Relaxed structures from a DFT study of interstitial H in amorphous In-Ga-Zn oxide (In:Ga:Zn = 3:2:1)

They can include metastable forms and reference structures, such as a clean host or a free molecule. Learned potentials proposed many of the starting structures, and made any amorphous part.

A periodic cell (Ga24HIn36O102Zn12, charge -1), relaxed in HSE06:
175
Lattice="12.9878 0 0 0 12.9878 0 0 0 12.9878" pbc="T T T"
O 10.182 11.473 0.136
In 0.256 4.396 0.179
O 0.66 11.921 0.249
O 9.054 9.163 0.426
Ga 10.249 0.31 0.534
O 0.706 2.427 0.824
O 12.345 9.506 0.788
In 2.726 11.929 0.77
O 2.871 5.827 0.936
Ga 4.212 4.51 1.047
Ga 0.417 8.05 0.983
O 5.458 0.676 1.199
In 7.379 1.48 1.162
O 5.602 5.654 1.298
O 0.111 6.234 1.449
O 10.57 6.746 1.373
O 6.621 8.13 1.365
O 7.466 3.596 1.476
O 11.582 3.977 1.547
In 5.941 10.129 1.544
In 8.624 7.481 1.609
Ga 12.492 11.226 1.626
O 9.43 1.41 1.83
Zn 9.32 10.498 1.801
O 3.982 10.848 1.99
O 11.656 12.978 1.995
O 7.599 11.257 2.183
In 11.933 2.091 2.275
In 2.102 2.468 2.344
Ga 11.549 5.598 2.397
O 1.554 8.29 2.402
O 3.994 3.34 2.49
O 2.807 0.452 2.596
In 1.937 6.287 2.802
O 10.927 10.621 2.831
In 5.592 7.124 2.914
O 0.852 10.961 2.919
O 1.376 4.32 3.088
Ga 7.363 4.414 3.111
In 4.843 0.626 3.152
O 7.603 6.238 3.173
O 8.926 8.393 3.484
O 0.566 1.689 3.603
O 5.367 9.242 3.585
O 6.933 1.202 3.675
Zn 9.082 1.698 3.7
O 3.865 6.369 3.792
Ga 3.892 10.486 3.822
Zn 10.88 12.302 3.814
Ga 0.908 9.313 3.894
O 12.362 8.167 4.037
In 1.351 12.713 4.026
O 8.634 3.553 4.122
In 7.447 12.013 4.088
O 11.009 2.414 4.243
Zn 4.13 4.397 4.185
O 11.144 5.461 4.188
O 5.369 11.845 4.241
In 10.622 9.142 4.329
O 6.045 4.228 4.427
O 2.724 9.147 4.594
O 9.227 12.936 4.576
Ga 8.224 7.223 4.803
Ga 10.222 3.997 4.912
Zn 1.177 4.38 4.994
O 1.275 6.368 5.028
O 2.953 11.707 4.982
O 12.429 12.594 4.956
O 4.615 1.364 5.131
O 6.42 7.567 5.329
Ga 6.127 9.392 5.332
Zn 12.339 6.753 5.354
O 7.634 10.403 5.43
In 6.531 2.415 5.494
In 12.459 1.684 5.62
O 2.942 3.68 5.6
In 3.013 7.334 5.67
O 0.447 10.049 5.654
O 10.59 10.68 5.706
Ga 3.091 1.892 5.94
O 1.533 0.939 5.956
O 8.189 5.718 5.956
O 9.452 8.043 6.053
Zn 4.677 12.228 6.221
O 12.98 3.642 6.26
Ga 12.202 11.287 6.294
Zn 9.221 0.307 6.508
In 6.192 5.627 6.525
O 4.915 10.136 6.486
O 8.226 1.98 6.635
O 4.15 5.894 6.569
In 2.244 10.455 6.57
O 10.267 3.862 6.779
O 11.051 0.752 6.908
In 9.059 9.901 6.979
O 5.683 3.545 7.095
O 11.52 6.326 7.053
O 2.683 8.586 7.347
Ga 11.888 4.564 7.393
O 5.901 0.099 7.494
In 9.434 6.314 7.516
In 3.618 4.177 7.694
O 3.314 1.885 7.779
O 0.183 11.752 7.784
O 3.1 11.928 7.843
O 8.836 11.903 7.817
In 1.625 0.419 8.043
Ga 8.882 2.999 8.043
Zn 4.532 9.552 8.25
O 0.036 1.739 8.405
O 7.454 9.63 8.421
O 10.708 10.019 8.412
O 8.508 4.713 8.618
Ga 11.344 0.971 8.669
In 5.263 1.728 8.716
O 5.99 6.237 8.655
In 6.83 11.687 8.694
H 3.094 6.094 8.807
O 2.062 4.005 9.12
Zn 1.815 8.42 9.088
O 12.173 4.432 9.189
O 9.409 7.57 9.169
O 7.256 2.407 9.266
O 10.09 2.158 9.371
Ga 0.516 3.17 9.427
O 0.193 7.447 9.411
Ga 9.791 11.394 9.411
Ga 4.404 6.729 9.463
O 4.684 3.708 9.567
In 6.689 4.492 9.648
In 11.383 8.422 9.555
O 5.108 10.878 9.645
O 3.932 8.473 9.738
O 1.64 10.278 9.701
Ga 0.009 11.384 9.653
O 11.287 12.463 9.737
Ga 8.082 8.656 9.878
In 3.251 11.943 10.15
O 1.204 12.844 10.189
O 8.103 12.4 10.254
O 4.525 0.664 10.373
Zn 12.938 5.876 10.461
O 9.205 10.053 10.706
O 12.294 10.084 10.838
In 8.047 1.463 10.947
In 3.127 4.308 10.919
O 6.71 8.236 11
O 0.132 2.666 11.13
In 10.975 2.991 11.272
O 4.054 6.162 11.251
In 4.965 9.596 11.359
O 11.019 7.648 11.546
O 6.557 5.029 11.614
O 1.363 5.242 11.647
Zn 1.319 9.875 11.629
O 9.002 3.206 11.777
O 11.53 4.967 11.879
O 3.167 10.792 11.947
In 0.617 0.868 12.206
O 6.573 2.234 12.239
In 8.16 11.278 12.164
In 4.631 1.472 12.34
In 10.824 9.584 12.335
O 1.477 8.102 12.441
O 11.405 1.278 12.473
Ga 10.369 6.254 12.538
In 6.141 6.875 12.539
O 2.73 0.655 12.617
O 3.775 3.39 12.643
Ga 3.006 7.079 12.55
O 6.234 10.768 12.581
O 8.46 0.32 12.705
Ga 7.769 4.219 12.728
O 4.456 8.201 12.844
O 8.561 5.991 12.927

A periodic cell (Ga24HIn36O102Zn12, charge -1), relaxed in r2SCAN:
175
Lattice="12.9878 0 0 0 12.9878 0 0 0 12.9878" pbc="T T T"
In 0.224 4.376 0.12
O 10.196 11.463 0.125
O 0.66 11.833 0.142
O 8.981 9.205 0.433
Ga 10.295 0.312 0.478
O 0.666 2.408 0.833
O 12.341 9.476 0.775
In 2.703 11.946 0.825
O 2.94 5.8 0.954
Ga 0.438 8.029 0.957
Ga 4.249 4.469 1.084
O 5.469 0.614 1.166
In 7.405 1.447 1.212
O 10.572 6.778 1.351
O 6.578 8.127 1.425
O 7.546 3.566 1.469
O 5.672 5.562 1.468
O 0.138 6.22 1.46
O 11.574 4.014 1.552
In 8.636 7.515 1.644
In 5.935 10.161 1.617
Ga 12.511 11.208 1.58
O 9.548 1.442 1.821
Zn 9.329 10.514 1.835
O 11.712 12.963 1.928
O 3.958 10.821 2.029
O 7.613 11.308 2.181
In 11.879 2.106 2.264
In 2.084 2.467 2.327
Ga 11.548 5.635 2.4
O 1.569 8.317 2.379
O 4.049 3.222 2.493
O 2.792 0.442 2.592
In 1.972 6.321 2.801
O 10.959 10.623 2.819
O 0.894 10.978 2.864
In 5.614 7.123 3.048
In 4.834 0.699 3.133
O 1.503 4.332 3.138
Ga 7.339 4.452 3.053
O 7.696 6.254 3.187
O 8.933 8.468 3.503
O 6.955 1.233 3.587
O 0.54 1.718 3.597
O 5.361 9.264 3.637
Zn 9.1 1.719 3.691
Zn 10.869 12.336 3.729
O 3.861 6.374 3.891
Ga 0.896 9.322 3.871
Ga 3.865 10.492 3.874
O 12.366 8.127 4.009
In 1.339 12.723 4.026
Zn 4.094 4.369 4.121
In 7.431 12.038 4.116
O 8.549 3.542 4.165
O 11.078 5.498 4.191
O 5.346 11.891 4.24
O 10.973 2.455 4.254
O 6.017 4.332 4.385
In 10.668 9.172 4.363
O 2.681 9.16 4.617
O 9.238 12.955 4.559
Ga 8.303 7.215 4.807
Ga 10.162 4.031 4.934
O 12.397 12.637 4.894
Zn 1.194 4.414 5.024
O 1.252 6.388 5.048
O 2.932 11.721 5.038
O 4.647 1.439 5.118
O 6.456 7.553 5.297
In 6.595 2.506 5.436
Zn 12.313 6.741 5.374
Ga 6.134 9.389 5.374
O 7.635 10.408 5.441
In 12.454 1.712 5.596
O 2.983 3.738 5.613
O 0.339 10.119 5.572
O 10.532 10.741 5.712
In 2.958 7.378 5.751
Ga 3.103 1.929 5.929
O 1.542 0.961 5.957
O 8.225 5.694 5.954
O 9.515 8.026 6.06
Zn 4.641 12.212 6.228
O 0.022 3.634 6.261
Ga 12.127 11.402 6.291
Zn 9.259 0.259 6.511
In 6.175 5.669 6.493
O 4.914 10.138 6.501
O 8.26 1.935 6.6
In 2.067 10.539 6.637
O 10.31 3.814 6.795
O 4.139 6.088 6.831
O 11.137 0.612 6.927
O 5.736 3.613 7.047
In 9.049 9.882 6.989
O 11.554 6.277 7.094
O 2.579 8.684 7.393
O 5.879 0.065 7.485
Ga 11.948 4.511 7.459
In 9.459 6.248 7.538
In 3.624 4.232 7.678
O 3.301 1.947 7.78
O 0.253 11.698 7.757
O 8.801 11.891 7.832
O 3.105 11.96 7.891
Ga 8.909 2.945 8.017
In 1.642 0.474 8.075
Zn 4.397 9.576 8.233
O 7.4 9.579 8.392
O 10.681 10.006 8.425
O 0.073 1.804 8.473
O 6.193 6.214 8.64
Ga 11.404 0.964 8.691
In 5.257 1.693 8.7
O 8.596 4.64 8.671
In 6.786 11.649 8.716
O 1.956 4.536 8.903
O 7.27 2.337 9.238
O 9.388 7.535 9.163
Zn 1.84 8.412 9.195
O 10.075 2.087 9.336
O 12.202 4.334 9.26
O 0.208 7.447 9.418
Ga 9.765 11.381 9.427
Ga 0.784 3.194 9.51
O 4.724 3.668 9.495
In 6.738 4.408 9.636
In 11.374 8.392 9.559
O 3.906 8.405 9.697
O 5.068 10.822 9.681
Ga 0.012 11.36 9.664
O 11.303 12.425 9.718
Ga 5.083 7.013 9.829
Ga 8.041 8.604 9.833
O 1.655 10.285 9.788
In 3.233 11.962 10.2
O 1.167 12.849 10.203
H 2.286 2.49 10.3
O 8.111 12.36 10.281
O 4.617 0.609 10.399
Zn 0.056 5.832 10.387
O 9.113 9.985 10.7
In 3.124 4.161 10.828
O 6.526 8.009 10.812
O 12.256 10.063 10.83
In 8.096 1.438 10.945
O 3.977 6.075 10.998
In 10.993 3.079 11.122
O 0.114 2.819 11.219
In 4.825 9.585 11.435
O 10.924 7.662 11.535
O 6.492 5.024 11.612
O 9.014 3.25 11.688
O 1.461 5.341 11.696
Zn 1.238 9.961 11.75
O 11.527 5.03 11.866
O 3.16 10.803 12.014
In 0.608 0.904 12.159
In 8.144 11.242 12.207
O 11.384 1.263 12.338
In 4.649 1.473 12.344
O 6.631 2.275 12.257
In 10.795 9.57 12.339
Ga 2.881 6.869 12.38
O 1.475 8.105 12.407
Ga 10.318 6.254 12.529
O 2.723 0.655 12.618
O 6.226 10.639 12.598
O 8.457 0.304 12.739
O 3.851 3.402 12.65
Ga 7.716 4.137 12.684
In 6.182 6.815 12.707
O 4.404 7.994 12.732
O 8.486 6.009 12.941

A periodic cell (Ga24HIn36O102Zn12, charge -1), relaxed in HSE06:
175
Lattice="12.9878 0 0 0 12.9878 0 0 0 12.9878" pbc="T T T"
In 0.152 4.382 0.025
O 10.152 11.456 0.118
O 0.676 11.825 0.168
Ga 10.256 0.299 0.493
O 9.01 9.164 0.459
O 0.684 2.438 0.808
O 12.343 9.474 0.774
In 2.717 11.955 0.832
O 2.935 5.823 0.934
Ga 0.434 8.016 0.95
Ga 4.241 4.491 1.077
O 5.465 0.633 1.198
In 7.388 1.455 1.199
O 5.653 5.593 1.431
O 0.124 6.207 1.425
O 10.534 6.715 1.362
O 6.584 8.132 1.435
O 7.518 3.572 1.47
O 11.6 3.968 1.571
In 5.95 10.156 1.619
Ga 12.514 11.2 1.598
In 8.633 7.498 1.668
O 9.464 1.375 1.831
Zn 9.322 10.506 1.821
O 11.693 12.958 1.934
O 3.973 10.822 2.016
O 7.609 11.289 2.199
In 11.926 2.08 2.25
In 2.088 2.475 2.305
Ga 11.557 5.594 2.377
O 1.535 8.285 2.396
O 4.031 3.248 2.477
O 2.81 0.452 2.603
In 1.966 6.3 2.781
O 10.945 10.622 2.825
O 0.885 10.973 2.885
In 5.61 7.121 3.03
O 1.525 4.328 3.15
Ga 7.361 4.435 3.076
In 4.842 0.692 3.16
O 7.658 6.25 3.204
O 8.934 8.434 3.52
O 6.942 1.234 3.649
O 0.566 1.694 3.579
O 5.369 9.265 3.629
Zn 9.089 1.714 3.698
Zn 10.882 12.329 3.753
O 3.864 6.371 3.867
Ga 0.903 9.317 3.883
Ga 3.881 10.491 3.855
In 1.357 12.72 4.025
O 8.607 3.561 4.147
Zn 4.103 4.367 4.123
O 12.361 8.165 4.061
In 7.446 12.041 4.111
O 10.996 2.41 4.226
O 11.135 5.468 4.177
O 5.368 11.887 4.23
O 6.027 4.276 4.38
In 10.645 9.169 4.359
O 2.704 9.156 4.596
O 9.242 12.944 4.571
Ga 8.269 7.22 4.831
Ga 10.229 4 4.904
O 12.422 12.619 4.912
Zn 1.212 4.421 5.034
O 2.956 11.723 5.013
O 1.263 6.394 5.054
O 4.631 1.406 5.154
O 6.434 7.571 5.311
Zn 12.319 6.737 5.376
Ga 6.146 9.408 5.359
O 7.652 10.415 5.436
In 6.567 2.492 5.473
In 12.465 1.692 5.583
O 2.991 3.734 5.63
O 0.41 10.12 5.599
In 2.966 7.379 5.728
O 10.575 10.709 5.734
O 1.546 0.954 5.958
Ga 3.095 1.932 5.954
O 8.182 5.723 5.988
O 9.493 8.031 6.07
O 12.984 3.622 6.219
Zn 4.682 12.241 6.204
Ga 12.176 11.362 6.29
Zn 9.266 0.271 6.517
In 6.158 5.684 6.52
O 4.945 10.175 6.494
O 8.235 1.937 6.619
In 2.147 10.544 6.606
O 10.301 3.808 6.771
O 4.122 6.08 6.806
O 11.127 0.673 6.92
O 5.713 3.635 7.048
In 9.063 9.883 6.993
O 11.532 6.253 7.082
Ga 11.934 4.487 7.436
O 2.655 8.706 7.367
O 5.864 0.076 7.526
In 9.454 6.251 7.54
In 3.623 4.245 7.688
O 3.274 1.959 7.802
O 0.229 11.706 7.785
O 8.816 11.883 7.832
O 3.086 11.966 7.897
Ga 8.919 2.957 8.004
In 1.621 0.454 8.07
Zn 4.468 9.595 8.232
O 7.413 9.591 8.397
O 0.082 1.79 8.468
O 10.664 9.971 8.458
Ga 11.4 0.976 8.683
In 5.213 1.686 8.736
O 8.57 4.638 8.651
O 6.151 6.201 8.652
In 6.803 11.656 8.708
O 1.943 4.57 8.928
O 7.222 2.338 9.249
O 12.275 4.364 9.215
O 9.396 7.524 9.17
Zn 1.891 8.516 9.16
O 10.091 2.121 9.324
O 0.257 7.542 9.311
Ga 9.774 11.367 9.424
Ga 0.769 3.157 9.53
O 4.695 3.673 9.494
In 6.721 4.402 9.624
In 11.387 8.365 9.593
O 3.949 8.44 9.697
O 5.083 10.856 9.689
Ga 12.983 11.377 9.683
O 11.285 12.438 9.712
Ga 8.061 8.611 9.83
O 1.657 10.332 9.833
Ga 5.093 7.028 9.862
Zn 0.483 5.817 9.993
In 3.221 11.964 10.199
O 1.154 12.863 10.224
H 2.26 2.507 10.3
O 8.09 12.372 10.267
O 4.557 0.628 10.429
O 9.102 9.999 10.711
O 6.551 8.01 10.807
O 12.241 10.068 10.838
In 8.012 1.432 10.949
In 3.135 4.164 10.854
O 3.934 6.098 10.977
O 0.048 2.783 11.208
In 10.925 3.027 11.174
In 4.842 9.616 11.432
O 6.477 5.031 11.59
O 1.446 5.321 11.645
O 10.908 7.658 11.552
O 8.937 3.213 11.685
Zn 1.236 9.992 11.786
O 11.37 4.916 11.946
O 3.19 10.834 12.022
In 0.601 0.909 12.176
In 8.136 11.264 12.178
O 6.576 2.262 12.273
O 11.371 1.252 12.391
In 4.617 1.473 12.379
Ga 2.911 6.906 12.386
O 1.5 8.126 12.423
In 10.786 9.562 12.351
Ga 10.279 6.242 12.526
O 6.251 10.626 12.606
O 8.428 0.307 12.716
O 2.703 0.674 12.666
O 3.851 3.41 12.653
Ga 7.677 4.142 12.684
In 6.226 6.832 12.704
O 4.447 8.005 12.694
O 8.435 6.027 12.943
